Relaxed structures from a DFT study of the gas-phase ligand exchange Ru(dmpd)2 + AlH3 → RuH(dmpd) + AlH2(dmpd); dmpd: 2,4-dimethylpentadienyl

They can include metastable forms and fragments. Learned potentials proposed many of the starting structures.

A free molecule (14 C, 22 H and 1 Ru atoms, singlet), relaxed in ωB97X-D3(BJ):
37
pbc="F F F"
Ru -0.266 -0.471 -0.097
C 1.304 -1.628 0.863
H 2.207 -1.885 0.298
H 0.898 -2.466 1.428
C 1.274 -0.305 1.396
C 2.472 0.612 1.291
H 3.122 0.489 2.173
H 2.177 1.671 1.226
H 3.071 0.361 0.404
C 0.067 0.22 1.963
H 0.097 1.258 2.309
C -1.229 -0.37 1.856
C -1.455 -1.653 1.257
H -2.503 -1.86 1.015
H -0.908 -2.537 1.579
C -2.41 0.499 2.23
H -2.662 0.326 3.29
H -2.204 1.572 2.1
H -3.294 0.233 1.634
C -0.383 -1.609 -1.922
H -1.352 -1.476 -2.399
H -0.038 -2.648 -1.933
C 0.662 -0.636 -2.061
C 2.075 -1.095 -2.349
H 2.832 -0.459 -1.868
H 2.223 -2.132 -2.018
H 2.247 -1.068 -3.438
C 0.478 0.748 -1.768
H 1.381 1.366 -1.774
C -0.697 1.332 -1.188
C -1.9 0.574 -1.08
H -2.69 1.032 -0.475
H -2.282 0.009 -1.929
C -0.59 2.726 -0.612
H -0.885 3.473 -1.368
H -1.27 2.84 0.245
H 0.433 2.958 -0.279

An intermediate (1 Al, 14 C, 25 H and 1 Ru atoms, singlet), relaxed in ωB97X-D3(BJ):
41
pbc="F F F"
Ru -0.085 -0.381 -0.385
C 1.366 -1.558 0.727
H 2.246 -1.939 0.197
H 0.844 -2.323 1.299
C 1.427 -0.197 1.139
C 2.691 0.617 1.005
H 3.2 0.645 1.983
H 2.488 1.656 0.703
H 3.387 0.163 0.288
C 0.248 0.465 1.643
H 0.284 1.56 1.65
C -0.973 -0.145 1.963
C -1.175 -1.518 2.512
H -1.964 -1.495 3.278
H -0.263 -1.941 2.95
C -2.182 0.749 2.112
H -2.416 0.861 3.184
H -2.027 1.746 1.681
H -3.059 0.282 1.637
C 0.292 -1.17 -2.351
H -0.622 -1.128 -2.941
H 0.826 -2.122 -2.438
C 1.114 -0.022 -2.174
C 2.612 -0.138 -2.324
H 3.149 0.701 -1.862
H 2.977 -1.081 -1.893
H 2.861 -0.152 -3.398
C 0.561 1.23 -1.763
H 1.275 2.04 -1.579
C -0.787 1.471 -1.353
C -1.801 0.472 -1.418
H -2.715 0.693 -0.859
H -1.978 -0.118 -2.314
C -1.066 2.812 -0.711
H -1.248 3.55 -1.509
H -1.971 2.776 -0.092
H -0.225 3.175 -0.101
Al -1.796 -2.442 0.865
H -1.268 -3.936 0.633
H -0.913 -1.78 -0.484
H -3.314 -2.08 0.499

The reactants' complex (1 Al, 14 C, 25 H and 1 Ru atoms, singlet), relaxed in ωB97X-D3(BJ):
41
pbc="F F F"
Ru -0.111 -0.283 -0.063
C 1.523 -1.385 0.865
H 2.362 -1.711 0.244
H 1.098 -2.189 1.459
C 1.573 -0.042 1.327
C 2.799 0.815 1.113
H 3.364 0.865 2.058
H 2.545 1.843 0.814
H 3.464 0.375 0.36
C 0.426 0.596 1.899
H 0.532 1.661 2.133
C -0.89 0.07 1.94
C -1.181 -1.293 1.568
H -2.252 -1.509 1.524
H -0.637 -2.103 2.056
C -2.019 0.979 2.362
H -2.296 0.741 3.402
H -1.745 2.042 2.316
H -2.912 0.809 1.744
C 0.218 -1.189 -2.021
H -0.703 -1.271 -2.593
H 0.848 -2.077 -2.11
C 0.934 0.048 -1.959
C 2.423 0.076 -2.206
H 2.904 0.976 -1.8
H 2.907 -0.817 -1.785
H 2.599 0.055 -3.294
C 0.282 1.258 -1.597
H 0.919 2.142 -1.485
C -1.064 1.388 -1.127
C -1.955 0.283 -1.082
H -2.865 0.438 -0.494
H -2.093 -0.412 -1.906
C -1.452 2.724 -0.535
H -1.741 3.403 -1.354
H -2.319 2.628 0.13
H -0.624 3.192 0.019
Al -1.121 -2.974 -0.406
H -1.934 -3.693 0.782
H 0.283 -3.725 -0.634
H -2.089 -2.735 -1.667
